Relaxed structures from a DFT study of these cases:
- Fe on Ga's site with added H near the interface of amorphous Al2O3 on amorphous InGaZnO4
- Fe on Ga's site near the interface of amorphous Al2O3 on amorphous InGaZnO4

They can include metastable forms and reference structures, such as a clean host or a free molecule. Learned potentials proposed many of the starting structures, and made any amorphous part.

A periodic cell (Al52FeGa19HIn20O158Zn20, charge +4), relaxed in r2SCAN:
271
Lattice="11 0 0 0 11 0 0 0 25.6374" pbc="T T T"
O 7.57 9.501 0.219
O 0.268 9.927 0.223
Ga 8.29 3.771 0.259
In 2.584 3.967 0.509
O 5.69 7.199 0.642
Zn 6.951 0.26 0.729
Zn 3.537 0.566 0.678
In 9.408 9.12 1.029
Ga 5.687 5.314 1.067
O 8.978 5.324 1.1
In 3.573 7.538 1.087
O 1.395 7.748 1.146
O 5.834 3.254 1.166
In 10.969 6.162 1.169
O 3.837 5.403 1.356
O 9.107 2.769 1.618
Zn 0.028 2.901 1.632
O 0.375 0.976 1.73
O 3.073 2.21 1.679
O 3.31 9.88 1.654
Zn 1.436 9.68 1.831
O 0.931 4.491 2.184
O 5.798 0.329 2.395
O 8.735 10.681 2.411
O 9.62 7.575 2.505
Ga 5.747 2.166 2.572
O 6.381 5.588 2.854
Zn 8.428 5.867 2.94
Ga 10.312 0.341 3.074
O 4.278 7.747 3.09
Ga 2.823 2.057 3.475
Zn 8.832 2.925 3.51
O 0.347 9.77 3.479
In 4.216 9.938 3.542
O 0.998 6.727 3.695
O 7.122 2.182 3.82
O 4.569 2.756 3.906
Zn 4.93 4.764 3.917
Ga 10.7 8.013 3.943
Ga 1.295 4.897 3.985
In 7.313 10.974 4.093
O 9.375 4.594 4.239
Zn 2.819 7.148 4.197
O 2.902 0.452 4.35
In 6.011 7.373 4.258
O 1.603 3.051 4.375
O 10.079 1.528 4.476
O 5.97 9.439 4.52
O 3.17 5.239 4.586
O 7.922 6.935 4.919
Zn 1.501 10.217 5.031
O 2.849 8.85 5.085
O 8.742 10.121 5.392
Ga 5.738 2.52 5.473
O 6.157 4.344 5.522
Zn 0.123 2.986 5.658
O 10.634 8.175 5.747
O 6.603 0.994 5.935
O 0.829 4.957 5.948
In 8.288 5.052 5.92
O 5.035 6.863 6.094
In 9.719 0.591 6.432
In 2.79 4.148 6.416
In 8.625 8.297 6.471
O 4.189 2.478 6.617
Zn 0.243 6.598 6.739
O 0.764 10.805 6.736
In 3.8 8.314 6.849
Zn 2.811 0.994 6.885
O 9.747 2.67 7.076
O 1.548 2.569 7.166
O 4.112 10.442 7.198
Zn 5.641 5.387 7.255
O 9.324 6.395 7.353
In 6.325 10.874 7.598
O 7.46 4.408 7.749
O 1.667 7.728 7.669
O 7.036 8.878 7.691
Ga 0.798 9.371 7.909
O 8.4 0.488 8.099
O 3.995 4.59 8.157
In 8.081 2.602 8.553
Ga 4.362 2.715 8.595
O 10.082 9.168 8.617
O 6.047 1.953 8.722
In 0.22 3.074 8.699
O 4.13 8.351 8.918
O 3.3 1.174 9.043
Zn 8.419 5.616 8.957
O 5.997 6.099 9.135
Ga 3.836 10.26 9.087
O 1.932 9.812 9.405
In 6.233 8.159 9.456
O 10.921 1.244 9.649
Zn 2.201 7.676 9.645
O 9.572 4.092 9.711
O 5.659 10.382 9.692
In 9.375 10.944 9.882
Zn 1.669 0.643 10.066
O 1.478 4.1 10.059
Ga 4.665 5.273 10.089
Ga 9.889 8.006 10.078
O 8.261 7.129 10.209
O 0.349 6.964 10.351
Zn 6.066 1.173 10.531
O 8.054 1.528 10.526
O 4.348 3.466 10.457
O 3.428 6.617 10.749
Ga 2.649 3.246 11.209
In 10.977 5.119 11.206
O 9.734 9.439 11.283
O 2.153 1.553 11.684
O 5.786 8.362 11.652
In 9.053 2.585 11.944
O 5.486 5.899 11.868
Zn 7.529 6.341 11.957
Fe 4.396 7.411 11.961
O 3.468 9.154 11.957
O 5.358 1.02 12.279
O 10.852 3.419 12.354
O 8.277 4.605 12.408
Zn 5.128 10.137 12.536
O 2.86 4.361 12.69
O 10.123 0.85 12.874
Ga 0.928 1.289 13.02
H 2.095 4.914 12.954
Ga 9.836 9.053 13.074
O 8.348 7.792 13.174
Ga 2.213 9.207 13.27
Zn 4.524 4.923 13.438
O 0.475 5.563 13.434
O 3.777 7.11 13.432
O 0.572 8.281 13.369
Ga 5.989 1.976 13.671
O 7.862 2.16 13.765
O 5.964 3.795 13.909
O 1.614 10.809 13.903
Al 0.057 3.971 14.136
Al 7.799 4.105 14.05
O 6.348 10.055 14.167
O 1.034 2.509 14.332
Ga 7.19 8.444 14.405
Al 0.602 6.914 14.527
O 9.459 9.817 14.696
In 9.357 0.965 14.883
O 9.427 3.837 14.898
O 7.475 5.613 15.033
O 3.147 9.129 14.954
O 5.363 1.429 15.358
O 4.21 5.668 15.387
O 2.059 6.708 15.446
Al 3.759 7.49 15.405
O 5.762 7.578 15.379
Al 2.072 10.42 15.643
O 10.258 7.187 15.655
Al 6.193 10.91 15.735
O 3.13 3.397 15.814
Al 5.884 5.695 15.928
O 0.72 4.293 15.978
Al 2.494 5.037 16.048
Al 1.466 2.518 16.067
Al 8.714 6.394 16.06
O 8.123 8.187 16.216
Al 9.928 8.927 16.214
O 7.841 0.276 16.264
O 2.319 1.001 16.286
O 0.58 9.637 16.303
Al 4.637 2.739 16.412
O 10.568 1.864 16.459
Al 9.789 3.518 16.706
O 5.811 4.064 16.762
O 5.55 9.715 16.851
Al 6.506 8.162 17.057
O 8.93 5.099 17.233
O 8.096 2.766 17.285
O 3.929 7.659 17.309
O 6.673 6.35 17.463
O 2.779 10.141 17.605
Al 7.294 4.269 17.704
Al 7.912 1.116 17.826
O 2.506 5.243 17.809
O 4.341 1.925 17.925
Al 4.214 9.297 17.912
O 1.575 2.583 18.027
Al 1.05 9.586 18.023
Al 2.681 1.06 18.13
O 10.139 9.068 18.339
Al 2.743 6.863 18.397
O 10.357 3.491 18.495
O 1.377 7.953 18.542
Al 10.925 1.767 18.648
O 6.496 0.5 18.666
O 9.369 0.776 18.742
Al 1.193 4.289 18.651
O 0.92 0.184 18.787
O 6.824 8.48 18.769
O 0.147 5.728 18.875
Al 9.491 5.018 19.243
Al 7.245 6.747 19.231
Al 10.725 7.412 19.241
O 8.989 6.825 19.332
O 7.51 4.724 19.392
Al 5.136 1.496 19.488
Al 9.489 10.246 19.61
O 4.584 9.312 19.658
Al 6.408 9.953 19.844
O 3.369 0.853 19.86
O 3.478 6.722 19.978
O 1.905 4.23 20.341
O 0.488 1.889 20.424
O 5.963 6.369 20.392
O 5.997 2.79 20.459
O 8.032 10.176 20.527
Al 1.012 0.166 20.692
Al 6.153 4.6 20.837
Al 4.873 7.745 20.802
O 2.112 9.739 20.827
O 5.583 0.338 20.899
O 9.805 4.69 20.958
O 0.153 7.458 20.969
O 10.508 10.268 21.005
Al 3.79 10.463 20.974
Al 2.969 5.452 21.09
Al 1.311 2.981 21.48
O 6.236 8.777 21.472
O 4.39 4.554 21.665
Al 6.61 1.654 21.836
Al 0.074 5.763 21.842
Al 1.699 8.181 21.784
O 3.631 8.249 22.029
O 8.272 2.341 22.248
O 1.834 6.286 22.158
Al 7.616 9.624 22.165
O 7.201 4.851 22.32
Al 8.875 4.181 22.4
O 1.004 0.446 22.5
O 2.701 2.431 22.492
O 0.479 3.984 22.642
Al 10.623 10.224 22.84
O 3.88 10.93 22.774
Al 4.141 3.345 22.939
O 7.013 0.114 23.029
O 9.092 9.078 22.985
O 5.614 2.38 23.144
O 9.796 5.947 23.088
Al 2.464 0.835 23.304
O 0.783 8.848 23.263
O 5.036 6.455 23.588
Al 6.592 5.777 23.712
Al 4.158 7.929 23.662
Al 9.292 7.465 23.773
Al 5.364 10.849 23.768
Al 8.699 1.703 23.867
O 10.01 0.531 24.159
O 9.326 3.548 24.194
O 7.591 7.182 24.199
Al 0.116 3.943 24.335
O 5.372 9.139 24.256
O 4.059 3.475 24.7
O 2.836 8.07 24.782
O 2.141 0.533 24.965
Al 5.712 2.642 25.035
Al 1.05 8.407 25.014
O 6.701 4.633 25.099
O 7.521 1.975 25.201
O 1.006 5.162 25.22
O 10.28 7.666 25.234
Al 6.566 8.238 25.205
O 5.21 0.818 25.265
O 0.59 2.583 25.343
Al 0.432 0.753 25.485

A periodic cell (Al52FeGa19HIn20O158Zn20, charge +4), relaxed in r2SCAN:
271
Lattice="11 0 0 0 11 0 0 0 25.6374" pbc="T T T"
O 7.58 9.489 0.221
O 0.27 9.915 0.24
Ga 8.291 3.748 0.269
In 2.586 3.942 0.514
O 5.69 7.19 0.643
Zn 6.944 0.248 0.686
Zn 3.544 0.522 0.657
In 9.411 9.088 1.045
Ga 5.694 5.302 1.066
O 8.993 5.294 1.101
In 3.568 7.51 1.081
O 1.391 7.724 1.142
O 5.846 3.227 1.17
In 10.974 6.138 1.165
O 3.845 5.377 1.362
O 3.087 2.174 1.65
O 9.094 2.712 1.612
Zn 0.007 2.876 1.628
O 3.334 9.823 1.618
O 0.404 0.959 1.745
Zn 1.458 9.648 1.835
O 0.936 4.448 2.183
O 5.82 0.271 2.364
O 8.78 10.624 2.443
O 9.633 7.532 2.516
Ga 5.762 2.105 2.553
O 6.396 5.557 2.85
Zn 8.447 5.814 2.944
Ga 10.359 0.292 3.086
O 4.297 7.699 3.086
Ga 2.826 1.984 3.438
Zn 8.831 2.854 3.506
O 0.38 9.716 3.492
In 4.264 9.877 3.503
O 1.03 6.686 3.69
O 7.129 2.098 3.815
O 4.572 2.676 3.887
Zn 4.937 4.694 3.884
Ga 10.725 7.962 3.949
Ga 1.306 4.851 3.974
In 7.362 10.91 4.098
O 9.389 4.522 4.226
Zn 2.853 7.094 4.211
O 2.915 0.357 4.253
In 6.04 7.32 4.258
O 1.645 2.989 4.386
O 10.096 1.459 4.494
O 6.013 9.384 4.495
O 3.183 5.175 4.57
O 7.941 6.859 4.949
Zn 1.567 10.144 5.022
O 2.91 8.784 5.113
Ga 5.731 2.416 5.446
O 8.769 10.045 5.434
O 6.153 4.24 5.467
Zn 0.111 2.915 5.633
O 10.657 8.086 5.757
O 6.624 0.916 5.945
O 0.82 4.875 5.916
In 8.327 4.97 5.921
O 5.053 6.799 6.082
In 2.771 3.986 6.333
In 9.766 0.502 6.468
In 8.669 8.211 6.51
O 4.166 2.314 6.602
Zn 0.261 6.506 6.743
O 0.846 10.722 6.746
In 3.804 8.2 6.897
Zn 2.741 0.866 7.007
O 9.721 2.598 7.039
O 1.514 2.489 7.185
Zn 5.681 5.296 7.156
O 4.145 10.299 7.291
O 9.347 6.279 7.396
In 6.331 10.748 7.583
O 7.414 4.33 7.7
O 1.699 7.643 7.656
O 7.024 8.76 7.677
Ga 0.82 9.279 7.914
O 4.017 4.482 8.026
O 8.404 0.376 8.114
In 8.018 2.484 8.467
Ga 4.378 2.569 8.544
O 10.104 9.05 8.579
O 6.033 1.755 8.703
In 0.141 3.006 8.707
Zn 8.381 5.505 8.99
O 4.131 8.172 9.019
O 3.32 1.042 9.076
O 5.992 6.003 9.096
Ga 3.87 10.104 9.181
O 1.953 9.697 9.442
O 10.936 1.101 9.508
In 6.269 8.034 9.454
Zn 2.169 7.581 9.649
O 9.325 3.82 9.66
Ga 4.497 5.204 9.783
O 5.699 10.183 9.801
In 9.353 10.909 9.937
O 1.455 3.916 10.026
Zn 1.651 0.552 10.053
Ga 9.942 7.952 10.091
O 8.273 7.105 10.216
O 4.386 3.402 10.333
O 0.381 6.893 10.395
Zn 6.093 1.034 10.552
O 8.026 1.446 10.581
O 3.105 6.16 10.579
Ga 2.739 3.117 11.156
O 9.762 9.393 11.256
H 2.967 5.632 11.43
In 0.627 5.168 11.529
O 2.124 1.483 11.662
In 8.919 2.942 11.654
O 5.281 6.102 11.693
O 3.689 9.104 11.954
Zn 8.13 6.586 12.143
O 5.267 1.092 12.267
Fe 4.674 7.49 12.264
O 10.733 3.454 12.374
O 2.667 4.458 12.445
O 8.099 4.743 12.42
O 6.091 8.378 12.49
Zn 5.164 10.253 12.721
O 10.213 0.533 12.884
Ga 0.938 1.224 13.03
Ga 10.022 9.507 13.12
O 8.603 8.001 13.324
Ga 2.359 9.161 13.285
O 0.642 8.406 13.382
O 3.588 7.155 13.479
Ga 5.977 2.026 13.645
O 7.84 2.257 13.614
O 0.194 5.661 13.555
Zn 4.002 4.534 13.787
O 5.819 3.856 13.879
O 1.817 10.829 13.867
Al 7.704 4.147 14.049
Al 10.951 3.989 14.154
O 0.882 2.466 14.333
Ga 7.127 8.527 14.282
O 6.432 10.238 14.254
Al 0.538 7.044 14.555
O 9.515 9.988 14.841
In 9.32 1.104 14.86
O 9.333 3.778 14.933
O 7.477 5.674 15.018
O 3.241 9.181 14.99
O 5.348 1.51 15.352
O 4.16 5.712 15.445
Al 3.736 7.508 15.402
O 5.749 7.628 15.364
O 2.002 6.765 15.462
Al 2.132 10.461 15.642
O 3.115 3.474 15.661
Al 6.21 0.025 15.817
O 10.268 7.283 15.752
Al 5.868 5.769 15.883
O 0.685 4.307 15.954
Al 1.387 2.537 16.061
Al 2.401 5.102 16.064
Al 8.698 6.507 16.063
O 8.111 8.266 16.223
O 7.838 0.458 16.294
O 2.32 1.067 16.27
Al 9.935 9.018 16.276
O 0.652 9.661 16.3
Al 4.62 2.817 16.386
O 10.548 1.922 16.528
Al 9.74 3.575 16.748
O 5.809 4.128 16.715
O 5.553 9.775 16.863
Al 6.512 8.223 17.027
O 8.931 5.186 17.225
O 3.91 7.699 17.316
O 8.077 2.878 17.371
O 6.665 6.39 17.451
O 2.812 10.221 17.61
Al 7.265 4.399 17.693
O 2.473 5.275 17.814
Al 7.908 1.223 17.875
O 4.327 2.027 17.91
Al 4.222 9.331 17.911
O 1.579 2.646 18.009
Al 1.086 9.643 18.014
Al 2.683 1.125 18.119
O 10.142 9.14 18.321
Al 2.729 6.902 18.4
O 10.362 3.561 18.515
Al 10.918 1.817 18.628
O 1.383 8.015 18.567
O 6.477 0.563 18.659
Al 1.17 4.331 18.681
O 0.923 0.235 18.778
O 9.359 0.847 18.78
O 6.792 8.524 18.76
O 0.146 5.79 18.898
Al 9.479 5.089 19.247
Al 7.234 6.81 19.235
Al 10.723 7.476 19.246
O 8.983 6.9 19.341
O 7.501 4.812 19.394
Al 5.132 1.568 19.475
Al 9.485 10.299 19.604
O 4.57 9.361 19.665
O 3.378 0.922 19.843
Al 6.395 10.001 19.838
O 3.47 6.75 19.976
O 0.491 1.931 20.41
O 1.903 4.261 20.353
O 5.956 6.423 20.406
O 6.006 2.845 20.453
O 8.024 10.205 20.513
Al 1 0.207 20.686
Al 6.157 4.653 20.84
Al 4.858 7.792 20.799
O 2.12 9.793 20.833
O 5.58 0.394 20.89
O 9.795 4.734 20.955
O 0.151 7.505 20.978
O 10.505 10.295 20.999
Al 3.791 10.536 20.953
Al 2.966 5.487 21.098
Al 1.309 3.005 21.485
O 6.218 8.828 21.473
O 4.388 4.589 21.671
Al 6.612 1.694 21.827
Al 0.065 5.794 21.841
Al 1.702 8.219 21.788
O 3.617 8.246 22.038
O 8.279 2.36 22.241
O 1.819 6.31 22.16
Al 7.618 9.648 22.152
O 7.205 4.872 22.325
Al 8.884 4.204 22.404
O 0.991 0.488 22.494
O 2.7 2.457 22.497
O 0.456 3.994 22.641
Al 10.621 10.245 22.837
O 3.878 10.954 22.759
Al 4.143 3.371 22.939
O 7.015 0.133 23.021
O 9.089 9.089 22.973
O 5.618 2.411 23.137
O 9.79 5.964 23.09
Al 2.459 0.852 23.299
O 0.787 8.881 23.268
O 5.035 6.456 23.613
Al 6.594 5.779 23.726
Al 4.152 7.928 23.666
Al 5.363 10.849 23.746
Al 9.283 7.48 23.771
Al 8.7 1.706 23.857
O 10.007 0.527 24.161
O 9.326 3.55 24.199
O 7.588 7.187 24.204
Al 0.116 3.928 24.339
O 5.366 9.145 24.256
O 4.062 3.48 24.702
O 2.827 8.056 24.78
O 2.138 0.515 24.954
Al 5.711 2.642 25.03
Al 1.046 8.405 25.014
O 6.702 4.627 25.108
O 5.208 0.817 25.242
O 7.518 1.967 25.187
O 1.014 5.142 25.222
O 10.279 7.663 25.229
Al 6.559 8.239 25.207
O 0.586 2.564 25.345
Al 0.436 0.736 25.493

A periodic cell (Al52FeGa19HIn20O158Zn20, charge +4), relaxed in r2SCAN:
271
Lattice="11 0 0 0 11 0 0 0 25.6374" pbc="T T T"
O 7.586 9.472 0.239
O 0.276 9.908 0.244
Ga 8.294 3.736 0.282
In 2.586 3.941 0.493
Zn 6.931 0.232 0.677
Zn 3.544 0.53 0.652
O 5.722 7.162 0.658
In 3.587 7.499 1.045
Ga 5.695 5.275 1.104
O 8.999 5.283 1.124
O 1.403 7.713 1.134
In 9.418 9.074 1.071
O 5.865 3.208 1.203
In 10.976 6.136 1.162
O 3.843 5.377 1.332
O 3.09 2.188 1.633
O 9.083 2.706 1.642
Zn -0.001 2.876 1.624
O 3.357 9.795 1.565
O 0.399 0.961 1.74
Zn 1.481 9.638 1.829
O 0.938 4.447 2.18
O 5.842 0.263 2.368
O 8.799 10.586 2.495
Ga 5.811 2.093 2.601
O 9.643 7.521 2.563
O 6.417 5.515 2.903
Zn 8.49 5.775 2.983
Ga 10.377 0.29 3.095
O 4.341 7.679 3.054
Ga 2.848 1.997 3.42
In 4.323 9.865 3.433
Zn 8.825 2.826 3.537
O 0.407 9.716 3.492
O 1.042 6.69 3.702
O 7.147 2.038 3.897
O 4.595 2.654 3.921
Zn 5.012 4.652 4.017
Ga 1.357 4.848 3.953
Ga 10.751 7.979 3.984
O 2.956 0.335 4.136
Zn 2.873 7.1 4.132
In 7.384 10.866 4.157
O 9.36 4.486 4.295
In 6.081 7.284 4.253
O 1.669 2.982 4.396
O 10.118 1.446 4.513
O 6.04 9.329 4.468
O 3.219 5.18 4.565
O 7.954 6.841 5.048
Zn 1.635 10.197 4.977
O 2.944 8.798 5.055
Ga 5.672 2.321 5.53
O 8.777 10.04 5.535
Zn 0.049 2.986 5.617
O 6.147 4.134 5.622
O 10.719 8.134 5.809
O 0.843 4.883 5.867
O 6.463 0.754 5.967
In 8.304 4.935 6.006
O 5.097 6.749 6.099
In 2.761 3.962 6.314
In 9.773 0.548 6.51
O 4.068 2.229 6.645
In 8.699 8.199 6.607
Zn 0.305 6.493 6.696
O 0.914 10.744 6.721
In 3.822 8.142 6.799
O 9.653 2.649 7.027
Zn 2.563 0.921 7.169
O 1.42 2.543 7.179
Zn 5.684 5.308 7.312
O 9.46 6.264 7.41
O 1.827 7.626 7.619
O 4.247 9.977 7.572
In 6.364 10.697 7.715
Ga 0.842 9.248 7.817
O 7.439 4.465 7.868
O 7.121 8.72 7.906
O 3.934 4.46 8.032
O 8.408 0.416 8.147
In 8.025 2.55 8.534
O 10.142 9.048 8.548
Ga 4.355 2.583 8.572
O 6.035 1.825 8.68
In 0.184 3.018 8.78
Zn 8.667 5.473 9.046
O 3.304 0.999 9.079
O 5.696 6.129 9.159
O 10.971 1.044 9.436
O 1.952 9.63 9.378
Ga 3.897 10.094 9.421
Zn 1.987 7.581 9.63
O 9.435 3.766 9.702
Ga 4.23 5.235 9.822
In 6.428 8.039 9.754
O 4.23 8.176 9.923
O 5.759 10.315 9.87
O 1.63 3.872 10.007
In 9.338 10.963 9.98
Zn 1.627 0.445 10.104
Ga 9.93 7.981 10.066
O 4.39 3.421 10.35
O 0.282 6.832 10.316
O 8.323 7.034 10.253
Zn 6.108 1.188 10.572
O 8.037 1.51 10.588
O 2.901 6.292 10.716
Ga 2.801 3.018 11.24
O 9.742 9.405 11.268
In 0.974 5.241 11.518
Fe 4.185 7.522 11.589
O 2.132 1.386 11.673
In 9.141 2.783 11.786
O 3.384 9.403 11.84
O 5.055 6.127 11.854
Zn 8.233 6.392 12.146
O 5.83 8.444 12.075
O 5.189 1.212 12.232
O 10.928 3.58 12.31
O 8.172 4.59 12.391
Zn 5.042 10.31 12.478
O 2.734 4.278 12.591
O 10.098 0.95 12.751
Ga 0.901 1.287 13.03
H 2.728 6.528 13.135
Ga 9.855 9.187 13.119
O 3.266 7.333 13.22
O 8.395 7.924 13.252
Ga 2.232 9.233 13.271
Zn 4.346 4.784 13.376
O 0.554 8.346 13.359
O 0.398 5.689 13.54
Ga 5.958 2.038 13.644
O 7.815 2.221 13.692
Ga 6.694 8.445 13.788
O 5.907 3.876 13.881
O 1.563 10.819 13.928
Al 7.768 4.103 14.047
Al 0.064 4.027 14.106
O 6.311 10.224 14.076
O 0.983 2.518 14.331
Al 0.564 7.04 14.597
O 9.557 10.003 14.703
In 9.325 1.11 14.823
O 9.42 3.796 14.855
O 7.497 5.659 14.976
O 3.173 9.213 14.953
O 4.168 5.748 15.224
O 5.731 7.649 15.228
O 5.353 1.5 15.338
Al 3.717 7.554 15.374
O 2.029 6.792 15.497
O 10.236 7.276 15.684
Al 2.054 10.459 15.655
Al 6.208 10.973 15.676
O 3.11 3.455 15.779
Al 5.861 5.749 15.789
O 0.699 4.329 15.965
Al 2.457 5.089 16.014
Al 1.444 2.554 16.062
Al 8.651 6.543 16.069
O 7.834 0.375 16.227
Al 9.882 9.023 16.191
O 2.316 1.046 16.283
O 8.198 8.295 16.343
O 0.583 9.655 16.331
Al 4.62 2.797 16.386
O 10.564 1.918 16.482
Al 9.792 3.59 16.679
O 5.782 4.147 16.689
O 5.543 9.776 16.78
Al 6.553 8.269 16.942
O 8.931 5.173 17.181
O 8.081 2.842 17.261
O 6.671 6.427 17.342
O 3.933 7.696 17.265
Al 7.277 4.36 17.619
O 2.788 10.185 17.617
Al 7.904 1.185 17.795
O 2.488 5.283 17.781
O 4.338 1.999 17.912
Al 4.236 9.333 17.871
O 1.572 2.632 18.02
Al 1.051 9.622 18.041
Al 2.68 1.107 18.12
Al 2.744 6.905 18.357
O 10.173 9.129 18.414
O 10.351 3.556 18.478
O 6.492 0.55 18.645
Al 10.913 1.814 18.61
Al 1.182 4.332 18.64
O 1.386 7.987 18.558
O 9.351 0.836 18.738
O 6.744 8.523 18.717
O 0.92 0.233 18.788
O 0.139 5.778 18.911
Al 9.46 5.07 19.213
Al 7.21 6.808 19.154
Al 10.704 7.477 19.227
O 7.476 4.791 19.323
O 8.963 6.876 19.308
Al 5.142 1.555 19.463
O 4.562 9.366 19.641
Al 9.488 10.311 19.611
O 3.37 0.921 19.85
Al 6.396 9.998 19.807
O 3.486 6.745 19.937
O 1.907 4.257 20.327
O 0.471 1.934 20.411
O 5.964 6.417 20.364
O 6.004 2.839 20.452
O 8.019 10.187 20.501
Al 0.996 0.213 20.687
Al 6.162 4.651 20.806
Al 4.862 7.79 20.756
O 2.111 9.786 20.836
O 5.582 0.386 20.878
O 9.763 4.728 20.937
Al 3.789 10.531 20.938
O 0.128 7.5 20.97
O 10.49 10.321 21.021
Al 2.971 5.486 21.056
Al 1.315 3.006 21.467
O 6.208 8.817 21.462
O 4.388 4.599 21.661
Al 6.607 1.685 21.82
Al 0.047 5.777 21.817
Al 1.697 8.22 21.777
O 3.62 8.217 22.018
O 1.805 6.311 22.108
Al 7.612 9.635 22.138
O 8.276 2.349 22.24
O 7.195 4.865 22.313
Al 8.869 4.186 22.393
O 0.999 0.486 22.498
O 2.704 2.462 22.492
O 0.45 3.995 22.621
Al 10.617 10.248 22.842
O 3.881 10.94 22.754
Al 4.153 3.373 22.93
O 7.013 0.121 23.015
O 9.081 9.081 22.973
O 5.624 2.406 23.136
O 9.791 5.96 23.081
Al 2.468 0.854 23.294
O 0.777 8.871 23.262
O 5.036 6.439 23.638
Al 4.16 7.92 23.647
Al 6.596 5.756 23.732
Al 5.365 10.836 23.742
Al 9.284 7.474 23.768
Al 8.697 1.697 23.856
O 10.007 0.522 24.164
O 9.319 3.546 24.197
O 7.593 7.165 24.206
Al 0.11 3.926 24.323
O 5.374 9.128 24.259
O 4.072 3.473 24.698
O 2.825 8.042 24.753
O 2.139 0.522 24.95
Al 5.719 2.639 25.036
Al 1.046 8.399 25.009
O 6.701 4.6 25.117
O 5.212 0.808 25.238
O 7.524 1.955 25.195
O 1.009 5.139 25.211
O 10.275 7.656 25.237
Al 6.571 8.22 25.212
O 0.575 2.565 25.34
Al 0.436 0.733 25.49
